Relaxed surfaces of GeB3 (Imma)

Miller indices refer to the conventional cell with roughly a = 8.5 Å, b = 13.1 Å, c = 6.3 Å. A slab's termination, or an adsorbate's site, needn't be the most stable one. Unless it was free, the lattice is the bulk crystal's, which may come from another functional.

A (010) slab (48 B and 16 Ge atoms), relaxed in r2SCAN with the first 24 atoms held:
64
Lattice="6.2733 0 0 0 8.471 0 0 0 25.4482" pbc="T T F"
B 6.254 0.92 10.304
B 3.156 3.315 10.304
B 3.156 5.156 10.304
B 6.254 7.551 10.304
Ge 3.114 0 10.844
Ge 0.023 4.236 10.844
Ge 5.9 1.916 12.097
Ge 3.51 2.319 12.097
Ge 3.51 6.152 12.097
Ge 5.9 6.555 12.097
Ge 3.114 0 13.351
Ge 0.023 4.236 13.351
B 6.254 0.92 13.891
B 3.156 3.315 13.891
B 3.156 5.156 13.891
B 6.254 7.551 13.891
B 1.378 0 14.376
B 4.859 0 14.437
B 1.759 4.236 14.376
B 4.551 4.236 14.437
B 0.973 1.482 15.278
B 2.164 2.754 15.278
B 2.164 5.717 15.278
B 0.973 6.989 15.278
Ge 3.135 0.982 7.099
Ge 0.001 3.253 7.101
B 3.124 4.839 7.549
B 0.012 7.867 7.548
B 0.014 1.118 7.571
B 3.123 3.117 7.571
B 4.855 0.158 7.94
B 4.555 4.078 7.941
B 1.436 0.159 7.991
B 1.701 4.076 7.991
B 4.119 5.681 8.743
B 5.291 7.026 8.743
B 2.157 5.681 8.773
B 0.98 7.025 8.773
B 0.986 1.508 9.029
B 5.282 1.505 8.994
B 2.151 2.727 9.029
B 4.129 2.731 8.995
B 1.751 4.258 9.808
B 4.563 4.259 9.755
B 1.385 8.448 9.808
B 4.847 8.448 9.755
B 5.31 1.488 15.323
B 4.116 2.767 15.345
B 4.101 5.726 15.322
B 5.296 6.999 15.338
B 1.674 4.225 16.137
B 1.442 8.461 16.143
B 4.88 0.021 16.236
B 4.515 4.268 16.252
B 0.057 0.893 16.708
B 3.09 3.326 16.738
B 3.06 5.137 16.691
B 0.041 7.562 16.746
Ge 3.171 0.269 17.337
Ge 6.253 4.359 17.38
Ge 2.153 6.463 18.082
Ge 0.738 2.227 18.179
Ge 6.102 6.541 18.702
Ge 3.125 2.27 18.779
